Relaxed structures from a DFT study of In on Si's site in GeSi3 (P-4m2)

They can include metastable forms and reference structures, such as a clean host or a free molecule. Learned potentials proposed many of the starting structures, and made any amorphous part.

A periodic cell (Ge12InSi35, charge -1), relaxed in r2SCAN:
48
Lattice="-3.8855 -7.7711 -5.4926 3.8855 -7.7711 5.4926 -7.7711 3.8855 5.4926" pbc="T T T"
Si -5.851 -5.839 -2.786
Si -1.93 -9.722 -2.719
Si -1.959 -11.66 -1.439
Si -5.818 -7.764 -1.408
Si -5.809 -3.908 -1.434
Si -1.937 -7.882 -1.312
Si -1.932 -3.776 -1.31
Ge -0.039 -11.656 -0.03
Ge -7.769 -7.758 -0.002
Ge -3.893 -7.8 0.035
Ge 0.009 -7.802 0.035
Ge -7.737 -3.891 -0.025
Ge -3.894 -3.853 0.031
Ge 0.014 -3.839 0.04
Si -0.107 -13.613 1.304
Si -7.646 -1.936 1.318
Si -3.912 -9.731 1.426
Si 0.006 -9.743 1.413
Si -7.764 -5.818 1.406
Si -3.875 -5.825 1.396
Si 0.013 -5.819 1.38
Si -3.867 -1.926 1.436
Si 0.033 -1.913 1.428
Si -1.947 -9.717 2.745
Si -5.817 -5.83 2.749
Si -1.92 -5.813 2.728
Si 1.936 -5.827 2.74
In -9.711 -1.944 2.746
Si -5.799 -1.923 2.75
Si -5.846 -9.727 2.764
Si 1.922 -9.707 2.771
Si -1.915 -1.935 2.755
Si -5.839 -11.664 4.101
Si -5.833 -7.775 4.092
Si -1.933 -7.751 4.058
Si 1.922 -7.77 4.051
Si -5.838 -3.881 4.083
Si -1.943 -3.883 4.088
Si -5.842 0.015 4.093
Ge -3.858 -7.757 5.467
Ge -0.006 -7.773 5.492
Ge 3.844 -7.789 5.462
Ge -3.895 -3.89 5.495
Ge -0.003 -3.891 5.498
Si -3.914 -5.834 6.901
Si -0.037 -5.835 6.898
Si -3.89 -1.939 6.887
Si -1.971 -5.822 8.239

A periodic cell (Ge12InSi35, charge +1), relaxed in r2SCAN:
48
Lattice="-3.8855 -7.7711 -5.4926 3.8855 -7.7711 5.4926 -7.7711 3.8855 5.4926" pbc="T T T"
Si -5.87 -5.844 -2.798
Si -1.959 -11.647 -1.43
Si -5.827 -7.761 -1.406
Si -5.813 -3.905 -1.441
Si -1.939 -7.886 -1.257
Si -1.939 -3.765 -1.254
Ge -7.737 -3.895 -0.053
Ge -7.769 -7.757 -0.013
Ge -3.908 -7.788 0.026
Ge -3.912 -3.864 0.022
Si -0.13 -13.613 1.309
Si -7.635 -1.937 1.323
Si -0.008 -9.756 1.408
Si -3.91 -9.741 1.426
Si -7.749 -5.812 1.401
Si -3.884 -5.827 1.421
Si 0.01 -5.821 1.401
Si -3.861 -1.914 1.438
Si 0.022 -1.903 1.427
Si -5.843 -9.723 2.746
Si -1.949 -9.715 2.725
Si -9.692 -5.8 2.724
Si -1.926 -5.811 2.724
In -9.715 -1.944 2.695
Si -5.788 -1.928 2.739
Si -1.916 -1.933 2.743
Si -5.822 -5.829 2.752
Si -5.831 -11.664 4.089
Si -5.829 -7.783 4.091
Si -1.93 -7.758 4.052
Si 1.926 -7.788 4.062
Si -5.829 -3.881 4.086
Si -1.944 -3.881 4.084
Si -5.829 0.017 4.088
Ge -7.802 -7.764 5.436
Ge -3.854 -7.758 5.441
Ge -0.004 -7.776 5.468
Ge -7.742 -3.905 5.518
Ge -3.888 -3.887 5.478
Ge -0.004 -3.882 5.473
Ge -7.737 0.036 5.516
Si -3.899 -5.838 6.887
Si -0.041 -5.831 6.888
Si -3.886 -1.942 6.885
Si -5.84 -5.856 8.21
Si -1.967 -5.827 8.22
Si -5.826 -1.941 8.212
Ge -3.911 -3.913 10.923

A periodic cell (Ge12InSi35, charge +1, atomic moments summing to 1 μB), relaxed in r2SCAN:
48
Lattice="-3.8855 -7.7711 -5.4926 3.8855 -7.7711 5.4926 -7.7711 3.8855 5.4926" pbc="T T T"
Si -5.911 -5.836 -2.777
Si -1.963 -11.67 -1.423
Si -5.823 -7.77 -1.424
Si -5.824 -3.891 -1.43
Si -1.928 -7.947 -1.291
Si -1.927 -3.718 -1.282
Ge -0.032 -11.638 -0.036
Ge -7.756 -7.77 -0.012
Ge -3.906 -7.791 0.011
Ge -7.757 -3.896 -0.017
Ge -3.909 -3.877 0.015
Si -0.174 -13.602 1.32
Si -7.572 -1.933 1.331
Si -3.915 -9.734 1.423
Si -0.017 -9.747 1.426
Si -7.741 -5.834 1.4
Si -3.873 -5.837 1.401
Si 0.001 -5.829 1.393
Si -3.834 -1.928 1.425
Si 0.033 -1.913 1.422
Si -1.968 -9.7 2.748
Si 1.915 -9.682 2.745
Si -9.685 -5.859 2.728
Si -5.811 -5.837 2.749
Si -1.93 -5.812 2.732
In -9.719 -1.949 2.722
Si -1.901 -1.948 2.746
Si -5.848 -9.715 2.759
Si -5.75 -1.94 2.765
Si -5.839 -11.647 4.106
Si -5.829 -7.78 4.101
Si -1.933 -7.75 4.072
Si 1.911 -7.75 4.076
Si -5.816 -3.899 4.089
Si -1.942 -3.886 4.087
Si -5.818 0.016 4.091
Ge -0.012 -7.77 5.499
Ge 3.852 -7.793 5.458
Ge -3.868 -7.744 5.48
Ge -7.744 -3.911 5.516
Ge -3.882 -3.884 5.493
Ge -0.007 -3.881 5.488
Ge -7.734 0.025 5.516
Si -3.911 -5.821 6.909
Si -0.073 -5.822 6.899
Si -3.888 -1.941 6.89
Si -5.833 -1.938 8.215
Si -1.987 -5.816 8.252

A periodic cell (Ge12InSi35, atomic moments summing to 0.5 μB), relaxed in r2SCAN:
48
Lattice="-3.8855 -7.7711 -5.4926 3.8855 -7.7711 5.4926 -7.7711 3.8855 5.4926" pbc="T T T"
Si -5.863 -5.841 -2.787
Si -1.959 -11.654 -1.429
Si -5.825 -7.762 -1.404
Si -5.815 -3.906 -1.433
Si -1.939 -7.885 -1.276
Si -1.936 -3.768 -1.273
Ge -0.032 -11.653 -0.042
Ge -7.771 -7.76 -0.003
Ge -3.904 -7.794 0.035
Ge 0.021 -7.795 0.035
Ge -7.738 -3.894 -0.03
Ge -3.906 -3.859 0.031
Si -0.121 -13.612 1.31
Si -7.641 -1.935 1.324
Si -0.005 -9.75 1.411
Si -3.907 -9.737 1.429
Si -7.758 -5.818 1.408
Si -3.88 -5.826 1.411
Si 0.01 -5.819 1.396
Si -3.863 -1.919 1.439
Si 0.023 -1.908 1.43
Si -1.947 -9.715 2.742
Si 1.923 -9.724 2.745
Si -1.925 -5.813 2.732
In -9.714 -1.944 2.724
Si -5.792 -1.926 2.748
Si -5.842 -9.725 2.757
Si -9.7 -5.819 2.751
Si -5.82 -5.829 2.753
Si -1.917 -1.936 2.756
Si -5.831 -11.663 4.097
Si -5.83 -7.779 4.092
Si -1.934 -7.754 4.061
Si 1.926 -7.78 4.062
Si -5.833 -3.881 4.086
Si -1.948 -3.884 4.092
Si -5.833 0.017 4.091
Ge 3.856 -7.793 5.45
Ge -3.859 -7.756 5.459
Ge -0.005 -7.775 5.483
Ge -3.896 -3.888 5.493
Ge -0.006 -3.885 5.487
Ge -7.743 0.041 5.527
Si -3.907 -5.836 6.898
Si -0.038 -5.832 6.893
Si -3.888 -1.941 6.892
Si -1.968 -5.823 8.232
Si -5.832 -1.942 8.227

A periodic cell (Ge12InSi35, charge -1), relaxed in r2SCAN:
48
Lattice="-3.8855 -7.7711 -5.4926 3.8855 -7.7711 5.4926 -7.7711 3.8855 5.4926" pbc="T T T"
Si -5.964 -5.834 -2.662
Si -1.947 -11.628 -1.443
Si -5.86 -7.778 -1.381
Si -1.899 -7.766 -1.378
Si -5.867 -3.883 -1.382
Si -1.901 -3.871 -1.376
Ge -3.871 -11.66 0
Ge -3.879 -7.763 -0.012
Ge 0.021 -7.771 0.034
Ge -7.792 -3.859 0.03
Ge -3.876 -3.876 -0.016
Ge 0.02 -3.884 0.038
In -0.001 -13.599 1.415
Si -3.893 -9.709 1.39
Si -0.01 -9.717 1.371
Si -7.764 -5.825 1.4
Si -3.868 -5.814 1.381
Si 0.009 -5.831 1.407
Si -7.74 -1.929 1.437
Si -3.854 -1.945 1.397
Si 0.025 -1.939 1.374
Si -5.831 -9.715 2.748
Si -1.949 -9.726 2.737
Si 1.913 -9.744 2.719
Si -9.715 -5.798 2.735
Si -5.8 -5.812 2.723
Si -1.937 -5.832 2.749
Si -5.786 -1.938 2.744
Si -1.912 -1.933 2.738
Si 1.933 -5.838 2.762
Si -9.591 -1.927 2.845
Si 1.933 -7.816 4.046
Si -5.824 -11.684 4.059
Si -1.945 -7.784 4.086
Si -5.825 -7.744 4.054
Si -5.819 -3.882 4.086
Si -1.928 -3.881 4.081
Si -5.825 0.001 4.089
Ge -7.778 -7.675 5.394
Ge -3.896 -7.78 5.492
Ge 0.015 -7.782 5.482
Ge -3.876 -3.888 5.491
Ge -3.898 -0.023 5.525
Si -3.91 -5.836 6.883
Si -0.033 -5.846 6.884
Si -3.901 -1.961 6.912
Si -1.96 -5.842 8.206
Ge -3.898 -3.982 10.886

A periodic cell (Ge12InSi35, charge +1), relaxed in r2SCAN:
48
Lattice="-3.8855 -7.7711 -5.4926 3.8855 -7.7711 5.4926 -7.7711 3.8855 5.4926" pbc="T T T"
Si -5.983 -5.831 -2.653
Si -1.973 -11.638 -1.436
Si -1.911 -7.773 -1.351
Si -5.869 -3.876 -1.353
Si -5.863 -7.776 -1.349
Si -1.92 -3.861 -1.344
Ge -3.879 -11.66 0.005
Ge -7.784 -7.781 0.043
Ge -3.883 -7.753 -0.003
Ge -7.79 -3.861 0.041
Ge -3.889 -3.874 -0.001
Ge 0.015 -3.856 0.023
Si -0.016 -9.76 1.433
Si -3.889 -9.709 1.392
Si -7.766 -5.823 1.426
Si -3.872 -5.816 1.405
Si -0.004 -5.828 1.428
Si -3.865 -1.943 1.424
Si 0.01 -1.893 1.44
In 0 -13.597 1.484
Si -7.727 -1.924 1.451
Si 1.927 -9.753 2.73
Si -5.829 -9.715 2.722
Si -1.965 -9.73 2.749
Si -9.704 -5.784 2.747
Si -5.805 -5.802 2.727
Si 1.93 -5.834 2.745
Si -1.942 -5.827 2.757
Si -5.791 -1.937 2.759
Si -1.935 -1.924 2.761
Si -9.568 -1.925 2.853
Si -5.801 -11.669 4.062
Si -5.797 -7.76 4.056
Si -1.944 -7.782 4.099
Si 1.898 -7.8 4.06
Si -5.816 -3.887 4.107
Si -1.93 -3.881 4.099
Si -5.821 0.008 4.113
Ge -7.77 -7.67 5.33
Ge -3.885 -7.778 5.497
Ge -0.004 -7.787 5.497
Ge -7.752 -3.903 5.513
Ge -3.874 -3.888 5.495
Si -3.909 -5.834 6.899
Si -0.046 -5.839 6.899
Si -3.904 -1.961 6.916
Si -1.968 -5.852 8.21
Ge -3.894 -3.988 10.819

A periodic cell (Ge12InSi35, charge +1, atomic moments summing to 1.1 μB), relaxed in r2SCAN:
48
Lattice="-3.8855 -7.7711 -5.4926 3.8855 -7.7711 5.4926 -7.7711 3.8855 5.4926" pbc="T T T"
Si -6.032 -5.833 -2.655
Si -1.968 -11.637 -1.442
Si -5.84 -7.793 -1.392
Si -1.904 -7.791 -1.375
Si -5.845 -3.871 -1.383
Si -1.909 -3.864 -1.376
Ge -3.887 -11.644 -0.003
Ge -3.877 -7.761 -0.017
Ge -7.779 -3.874 0.029
Ge -3.874 -3.89 -0.02
In 0.004 -13.59 1.439
Si -3.898 -9.705 1.392
Si -0.028 -9.712 1.417
Si -7.747 -5.84 1.401
Si -3.865 -5.825 1.387
Si 0.001 -5.835 1.418
Si -3.844 -1.952 1.392
Si -7.694 -1.929 1.436
Si 0.023 -1.946 1.399
Si -5.835 -9.706 2.74
Si -1.971 -9.709 2.748
Si 1.912 -9.741 2.725
Si -9.7 -5.8 2.721
Si -5.799 -5.814 2.725
Si -1.939 -5.83 2.749
Si 1.938 -5.83 2.746
Si -5.759 -1.95 2.745
Si -1.919 -1.946 2.733
Si -9.538 -1.943 2.844
Si -5.801 -11.66 4.066
Si -5.801 -7.756 4.068
Si -1.951 -7.771 4.095
Si 1.903 -7.793 4.053
Si -5.812 -3.893 4.089
Si -1.935 -3.886 4.082
Si -5.813 0 4.08
Ge -7.782 -7.624 5.362
Ge -3.885 -7.773 5.508
Ge -0.006 -7.785 5.49
Ge -7.745 -3.887 5.505
Ge -3.876 -3.886 5.489
Ge -7.741 -0.009 5.5
Ge -3.892 -0.02 5.509
Si -3.923 -5.824 6.892
Si -0.071 -5.831 6.878
Si -3.897 -1.962 6.906
Si -1.992 -5.838 8.221
Ge -3.903 -4.022 10.849

A periodic cell (Ge12InSi35, atomic moments summing to 0.6 μB), relaxed in r2SCAN:
48
Lattice="-3.8855 -7.7711 -5.4926 3.8855 -7.7711 5.4926 -7.7711 3.8855 5.4926" pbc="T T T"
Si -5.993 -5.835 -2.653
Si -1.967 -11.63 -1.453
Si -5.861 -7.783 -1.366
Si -1.896 -7.773 -1.367
Si -5.87 -3.879 -1.368
Si -1.9 -3.858 -1.359
Ge -3.876 -11.659 -0.004
Ge -3.876 -7.761 -0.015
Ge -7.793 -3.859 0.037
Ge -3.879 -3.874 -0.02
In 0 -13.599 1.438
Si -3.894 -9.709 1.387
Si -0.023 -9.745 1.398
Si -7.761 -5.826 1.41
Si -3.863 -5.814 1.382
Si 0.001 -5.829 1.416
Si -7.724 -1.925 1.445
Si -3.854 -1.95 1.407
Si 0.02 -1.91 1.403
Si 1.915 -9.756 2.71
Si -5.83 -9.714 2.731
Si -1.963 -9.73 2.742
Si -9.707 -5.788 2.733
Si -5.794 -5.805 2.714
Si -1.919 -1.929 2.744
Si -1.94 -5.831 2.752
Si 1.929 -5.838 2.752
Si -5.781 -1.938 2.75
Si -9.563 -1.923 2.858
Si -5.801 -11.68 4.046
Si 1.911 -7.817 4.036
Si -5.802 -7.747 4.044
Si -1.94 -7.785 4.088
Si -5.818 -3.887 4.09
Si -1.93 -3.88 4.083
Si -5.819 0.005 4.094
Ge -7.774 -7.668 5.34
Ge -3.886 -7.782 5.491
Ge 0.01 -7.794 5.482
Ge -7.745 -3.898 5.522
Ge -3.876 -3.886 5.488
Ge -7.744 0.02 5.525
Ge -3.897 -0.02 5.529
Si -3.913 -5.835 6.884
Si -0.045 -5.848 6.879
Si -3.905 -1.963 6.915
Si -1.966 -5.851 8.198
Ge -3.893 -3.991 10.828

A periodic cell (Ge24InSi71, charge +1), relaxed in r2SCAN:
96
Lattice="7.7711 0 -10.9852 3.8855 11.6566 -5.4926 7.7711 3.8855 10.9852" pbc="T T T"
Si 9.719 9.729 -13.741
Si 9.719 7.771 -12.378
Si 13.632 11.648 -12.359
Si 9.718 11.659 -12.382
Ge 11.657 7.779 -10.98
Ge 11.661 11.671 -10.986
Si 11.641 5.832 -9.576
Si 7.767 5.858 -9.56
Si 7.782 9.707 -9.582
Si 11.658 9.722 -9.581
Si 15.529 13.589 -9.591
In 7.793 1.919 -9.535
Si 9.71 5.828 -8.226
Si 9.714 9.715 -8.231
Si 13.596 9.715 -8.232
Si 13.594 13.595 -8.234
Si 9.872 1.969 -8.133
Si 5.796 3.909 -6.85
Si 5.826 7.768 -6.884
Si 9.711 7.771 -6.888
Si 13.589 7.774 -6.892
Si 5.847 11.618 -6.913
Si 9.703 11.658 -6.887
Si 13.594 11.656 -6.888
Si 9.751 3.906 -6.843
Ge 7.768 3.882 -5.488
Ge 3.874 7.757 -5.476
Ge 7.766 7.766 -5.485
Ge 11.649 7.771 -5.485
Ge 7.763 11.659 -5.477
Ge 11.648 11.664 -5.492
Ge 15.539 11.655 -5.489
Ge 3.853 3.898 -5.449
Ge 11.677 3.911 -5.449
Si 3.885 1.942 -4.079
Si 7.764 1.948 -4.08
Si 3.881 5.822 -4.057
Si 7.772 5.825 -4.083
Si 11.67 5.848 -4.058
Si 3.897 9.687 -4.092
Si 7.771 9.711 -4.085
Si 11.632 9.722 -4.098
Si 15.531 9.705 -4.083
Si 11.687 13.601 -4.083
Si 15.552 13.595 -4.086
Si 13.57 9.731 -2.767
Si 5.819 1.938 -2.734
Si 5.83 5.828 -2.732
Si 9.712 5.825 -2.736
Si 13.606 5.824 -2.73
Si 5.827 9.725 -2.744
Si 9.703 9.715 -2.741
Si 17.466 9.729 -2.737
Si 9.764 13.599 -2.738
Si 13.617 13.603 -2.744
Si 13.587 3.845 -1.428
Si 1.957 3.865 -1.389
Si 5.825 3.881 -1.39
Si 9.712 3.881 -1.395
Si 5.827 7.776 -1.397
Si 9.699 7.772 -1.399
Si 13.565 7.781 -1.416
Si 9.717 11.654 -1.396
Si 13.593 11.652 -1.399
Ge 15.505 7.948 -0.097
Ge 3.888 3.882 0.021
Ge 7.769 3.885 0.006
Ge 11.656 3.885 0
Ge 7.76 7.777 0.008
Ge 11.629 7.78 0.005
Ge 7.785 11.632 0.021
Ge 11.652 11.656 0.004
Ge 15.539 11.687 -0.016
Si 3.951 1.938 1.431
Si 7.73 5.831 1.402
Si 11.586 5.826 1.406
Si 7.779 9.704 1.427
Si 11.648 9.716 1.412
Si 11.652 13.596 1.406
Si 9.653 5.832 2.746
Si 9.688 13.576 2.728
Si 13.604 13.586 2.731
Si 5.804 5.829 2.753
Si 13.413 5.882 2.83
Si 9.712 9.705 2.766
Si 13.579 9.722 2.755
Si 5.827 3.888 4.099
Si 9.711 3.887 4.089
Si 9.712 7.766 4.101
Si 9.715 11.65 4.1
Ge 11.646 15.447 5.397
Ge 7.767 3.885 5.5
Ge 11.64 3.895 5.5
Ge 7.759 7.769 5.494
Si 7.771 5.83 6.899
Si 9.701 5.815 8.248

A periodic cell (Ge24InSi71, atomic moments summing to 0.5 μB), relaxed in r2SCAN:
96
Lattice="7.7711 0 -10.9852 3.8855 11.6566 -5.4926 7.7711 3.8855 10.9852" pbc="T T T"
Si 9.713 5.844 -13.732
Si 9.726 9.726 -13.743
Si 9.715 7.777 -12.387
Si 13.63 11.646 -12.365
Si 9.697 11.656 -12.376
Ge 11.653 7.773 -10.984
Ge 11.657 11.671 -10.997
Si 11.639 5.83 -9.579
Si 7.765 5.865 -9.58
Si 7.772 9.715 -9.583
Si 11.654 9.726 -9.59
Si 15.53 13.589 -9.594
In 7.784 1.927 -9.548
Si 9.704 5.826 -8.238
Si 9.711 9.712 -8.24
Si 13.594 9.711 -8.243
Si 13.596 13.595 -8.239
Si 9.866 1.958 -8.141
Si 5.792 3.902 -6.857
Si 9.751 3.905 -6.857
Si 5.827 7.765 -6.888
Si 9.713 7.77 -6.893
Si 13.59 7.773 -6.894
Si 5.836 11.62 -6.916
Si 9.701 11.659 -6.894
Si 13.594 11.653 -6.894
Ge 3.862 3.891 -5.457
Ge 7.77 3.88 -5.5
Ge 11.673 3.908 -5.459
Ge 7.77 7.771 -5.49
Ge 11.651 7.771 -5.489
Ge 7.761 11.659 -5.488
Ge 11.646 11.665 -5.502
Ge 15.537 11.656 -5.492
Si 3.88 1.943 -4.079
Si 7.766 1.949 -4.085
Si 3.881 5.824 -4.073
Si 7.771 5.825 -4.091
Si 11.672 5.845 -4.064
Si 3.894 9.683 -4.108
Si 7.766 9.718 -4.087
Si 11.637 9.729 -4.104
Si 15.538 9.712 -4.085
Si 11.683 13.602 -4.087
Si 15.555 13.6 -4.087
Si 5.822 9.72 -2.751
Si 13.574 9.728 -2.772
Si 13.617 13.6 -2.752
Si 5.821 1.939 -2.743
Si 5.828 5.827 -2.741
Si 9.713 5.826 -2.745
Si 13.605 5.828 -2.731
Si 9.706 9.71 -2.749
Si 9.757 13.598 -2.747
Si 13.587 3.848 -1.433
Si 1.951 3.885 -1.409
Si 5.824 3.883 -1.395
Si 9.716 3.885 -1.399
Si 5.825 7.777 -1.4
Si 9.705 7.771 -1.399
Si 13.578 7.793 -1.422
Si 9.713 11.653 -1.402
Si 13.598 11.657 -1.404
Ge 15.52 7.921 -0.091
Ge 3.882 3.882 0.009
Ge 7.771 3.885 -0.001
Ge 11.661 3.887 -0.001
Ge 7.764 7.771 0.004
Ge 11.645 7.77 0
Ge 7.78 11.629 0.016
Ge 11.653 11.652 -0.005
Ge 15.544 11.689 -0.013
Si 3.942 1.941 1.421
Si 7.737 5.829 1.404
Si 11.592 5.829 1.412
Si 7.78 9.704 1.422
Si 11.653 9.713 1.403
Si 11.654 13.596 1.402
Si 5.806 5.829 2.745
Si 9.662 5.829 2.746
Si 13.587 9.711 2.747
Si 9.69 13.574 2.723
Si 13.608 13.579 2.73
Si 13.432 5.859 2.831
Si 9.717 9.7 2.754
Si 5.825 3.888 4.092
Si 9.708 3.884 4.089
Si 9.712 7.769 4.101
Si 9.709 11.646 4.093
Ge 11.647 15.44 5.4
Ge 7.766 3.884 5.494
Ge 11.639 3.889 5.506
Ge 7.762 7.769 5.494
Ge 11.648 11.63 5.495
Si 7.767 5.829 6.899
Si 9.704 5.816 8.244

A periodic cell (Ge24InSi71, charge -1), relaxed in r2SCAN:
96
Lattice="7.7711 0 -10.9852 3.8855 11.6566 -5.4926 7.7711 3.8855 10.9852" pbc="T T T"
Si 9.724 9.724 -13.737
Si 9.712 7.779 -12.398
Si 13.626 11.644 -12.373
Si 9.68 11.655 -12.367
Ge 7.778 7.798 -10.988
Ge 11.655 7.775 -10.992
Ge 7.761 11.644 -10.958
Ge 11.655 11.658 -10.997
In 7.771 1.943 -9.562
Si 11.64 5.829 -9.588
Si 7.77 5.858 -9.606
Si 7.769 9.709 -9.579
Si 11.659 9.717 -9.586
Si 15.53 13.581 -9.605
Si 5.839 9.693 -8.254
Si 9.855 1.942 -8.151
Si 5.833 5.814 -8.245
Si 9.703 5.819 -8.242
Si 9.716 9.714 -8.239
Si 13.602 9.711 -8.238
Si 5.79 3.887 -6.87
Si 9.745 3.89 -6.869
Si 5.824 7.758 -6.907
Si 9.71 7.764 -6.902
Si 13.593 7.768 -6.895
Si 5.828 11.624 -6.922
Si 9.7 11.661 -6.9
Si 13.599 11.659 -6.901
Ge 3.872 3.894 -5.46
Ge 7.768 3.877 -5.503
Ge 11.667 3.909 -5.462
Ge 3.892 7.741 -5.495
Ge 7.765 7.763 -5.498
Ge 11.651 7.767 -5.493
Ge 7.758 11.658 -5.491
Ge 11.648 11.667 -5.509
Ge 15.544 11.653 -5.498
Si 3.872 1.94 -4.085
Si 7.763 1.939 -4.093
Si 3.883 5.829 -4.084
Si 7.777 5.818 -4.092
Si 11.681 5.841 -4.061
Si 3.885 9.684 -4.119
Si 7.769 9.708 -4.096
Si 11.64 9.727 -4.114
Si 15.537 9.714 -4.09
Si 11.691 13.6 -4.091
Si 15.555 13.596 -4.093
Si 9.71 1.943 -2.755
Si 1.953 5.844 -2.76
Si 5.821 9.719 -2.761
Si 13.573 9.726 -2.773
Si 9.757 13.598 -2.752
Si 1.938 1.943 -2.734
Si 5.818 1.944 -2.75
Si 5.832 5.827 -2.748
Si 9.719 5.827 -2.742
Si 13.618 5.837 -2.724
Si 9.711 9.715 -2.75
Si 13.622 13.602 -2.743
Si 1.943 3.915 -1.425
Si 5.82 3.885 -1.401
Si 9.72 3.882 -1.401
Si 13.596 3.856 -1.428
Si 5.828 7.777 -1.414
Si 9.718 7.772 -1.401
Si 13.598 7.807 -1.422
Si 9.717 11.654 -1.402
Si 13.604 11.655 -1.408
Ge 15.542 7.88 -0.078
Ge 3.875 3.88 0.002
Ge 7.769 3.885 -0.004
Ge 11.666 3.887 0.002
Ge 7.767 7.769 -0.004
Ge 11.663 7.767 0.003
Ge 7.776 11.617 0.013
Ge 11.661 11.652 -0.002
Si 3.935 1.94 1.417
Si 7.734 5.826 1.401
Si 11.606 5.826 1.416
Si 7.789 9.692 1.424
Si 11.657 9.709 1.406
Si 11.651 13.592 1.403
Si 5.802 5.823 2.748
Si 9.668 5.825 2.738
Si 9.688 13.587 2.722
Si 13.459 5.829 2.831
Si 9.723 9.7 2.765
Si 5.825 3.881 4.095
Si 9.716 3.888 4.094
Si 9.715 7.757 4.1
Si 9.719 11.655 4.086
Ge 11.656 15.439 5.411
Ge 7.771 3.881 5.493
Ge 7.767 7.77 5.493
Si 7.774 5.826 6.897

A periodic cell (Ge12InSi35, charge +1), relaxed in HSE06:
48
Lattice="-3.8855 -7.7711 -5.4926 3.8855 -7.7711 5.4926 -7.7711 3.8855 5.4926" pbc="T T T"
Si -5.997 -5.833 -2.648
Si -1.988 -11.635 -1.442
Si -5.866 -7.777 -1.342
Si -1.909 -7.774 -1.34
Si -5.872 -3.878 -1.348
Si -1.92 -3.859 -1.334
Ge -3.886 -7.758 0
Ge -7.79 -3.857 0.045
Ge -3.894 -3.873 0.003
Si -0.026 -9.766 1.438
Si -3.887 -9.711 1.394
Si -7.767 -5.825 1.415
Si -3.872 -5.818 1.398
Si -0.006 -5.829 1.434
Si -3.859 -1.943 1.423
Si 0.008 -1.885 1.447
In 0 -13.596 1.492
Si -7.713 -1.922 1.454
Si 1.927 -9.761 2.725
Si -5.823 -9.712 2.728
Si -9.699 -5.777 2.746
Si -5.808 -5.796 2.717
Si 1.935 -5.835 2.744
Si -1.97 -9.729 2.761
Si -1.947 -5.827 2.757
Si -5.78 -1.937 2.765
Si -1.935 -1.923 2.768
Si -9.552 -1.926 2.862
Si -5.788 -7.75 4.05
Si -5.787 -11.675 4.053
Si -1.94 -7.777 4.102
Si 1.891 -7.804 4.053
Si -5.814 -3.891 4.105
Si -1.936 -3.883 4.099
Si -5.82 0.01 4.113
Ge -7.773 -7.661 5.306
Ge -3.882 -7.782 5.496
Ge -0.003 -7.788 5.499
Ge -7.744 -3.905 5.515
Ge -3.877 -3.883 5.496
Ge -0.003 -3.886 5.498
Ge -7.752 0.033 5.518
Ge -3.902 -0.017 5.537
Si -3.914 -5.833 6.887
Si -0.055 -5.838 6.895
Si -3.896 -1.962 6.92
Si -1.977 -5.857 8.205
Ge -3.889 -3.999 10.795

A periodic cell (Ge12InSi35, net moment 1 μB), relaxed in HSE06:
48
Lattice="-3.8855 -7.7711 -5.4926 3.8855 -7.7711 5.4926 -7.7711 3.8855 5.4926" pbc="T T T"
Si -5.977 -5.834 -2.659
Si -1.971 -11.634 -1.447
Si -5.859 -7.78 -1.369
Si -1.906 -7.772 -1.363
Si -5.867 -3.88 -1.371
Si -1.913 -3.867 -1.36
Ge -3.882 -7.761 -0.008
Ge -7.786 -3.861 0.034
Ge -3.886 -3.878 -0.009
Si -3.89 -9.711 1.384
Si -0.013 -9.743 1.404
Si -7.761 -5.826 1.402
Si -3.869 -5.818 1.385
Si 0.003 -5.829 1.409
Si -7.727 -1.927 1.436
Si -3.858 -1.946 1.403
Si 0.019 -1.913 1.409
In 0.002 -13.598 1.452
Si -5.828 -9.716 2.728
Si -1.96 -9.729 2.742
Si -9.701 -5.789 2.737
Si -5.803 -5.805 2.719
Si -1.94 -5.83 2.746
Si 1.934 -5.836 2.744
Si -5.786 -1.938 2.749
Si -1.926 -1.93 2.747
Si -9.57 -1.929 2.849
Si -5.799 -11.678 4.049
Si -5.8 -7.752 4.044
Si 1.906 -7.807 4.045
Si -1.94 -7.782 4.086
Si -5.815 -3.885 4.091
Si -1.929 -3.883 4.084
Si -5.818 0.003 4.097
Ge -7.773 -7.666 5.338
Ge -3.885 -7.781 5.489
Ge 0.002 -7.786 5.489
Ge -7.748 -3.899 5.514
Ge -3.874 -3.888 5.488
Ge 0.005 -3.891 5.494
Ge -7.751 0.021 5.516
Ge -3.894 -0.017 5.525
Si -3.906 -5.836 6.878
Si -0.041 -5.844 6.886
Si -3.899 -1.961 6.904
Si -5.844 -5.867 8.212
Si -1.966 -5.851 8.203
Ge -3.892 -3.994 10.827

A periodic cell (Ge12InSi35, charge -1), relaxed in HSE06:
48
Lattice="-3.8855 -7.7711 -5.4926 3.8855 -7.7711 5.4926 -7.7711 3.8855 5.4926" pbc="T T T"
Si -5.964 -5.834 -2.662
Si -1.947 -11.628 -1.443
Si -5.86 -7.778 -1.381
Si -1.899 -7.766 -1.378
Si -5.867 -3.883 -1.382
Si -1.901 -3.871 -1.376
Ge -3.871 -11.66 0
Ge -3.879 -7.763 -0.012
Ge 0.021 -7.771 0.034
Ge -7.792 -3.859 0.03
Ge -3.876 -3.876 -0.016
Ge 0.02 -3.884 0.038
In -0.001 -13.599 1.415
Si -3.893 -9.709 1.39
Si -0.01 -9.717 1.371
Si -7.764 -5.825 1.4
Si -3.868 -5.814 1.381
Si 0.009 -5.831 1.407
Si -7.74 -1.929 1.437
Si -3.854 -1.945 1.397
Si 0.025 -1.939 1.374
Si -5.831 -9.715 2.748
Si -1.949 -9.726 2.737
Si 1.913 -9.744 2.719
Si -9.715 -5.798 2.735
Si -5.8 -5.812 2.723
Si -1.937 -5.832 2.749
Si -5.786 -1.938 2.744
Si -1.912 -1.933 2.738
Si 1.933 -5.838 2.762
Si -9.591 -1.927 2.845
Si 1.933 -7.816 4.046
Si -5.824 -11.684 4.059
Si -1.945 -7.784 4.086
Si -5.825 -7.744 4.054
Si -5.819 -3.882 4.086
Si -1.928 -3.881 4.081
Si -5.825 0.001 4.089
Ge -7.778 -7.675 5.394
Ge -3.896 -7.78 5.492
Ge 0.015 -7.782 5.482
Ge -3.876 -3.888 5.491
Ge -3.898 -0.023 5.525
Si -3.91 -5.836 6.883
Si -0.033 -5.846 6.884
Si -3.901 -1.961 6.912
Si -1.96 -5.842 8.206
Ge -3.898 -3.982 10.886
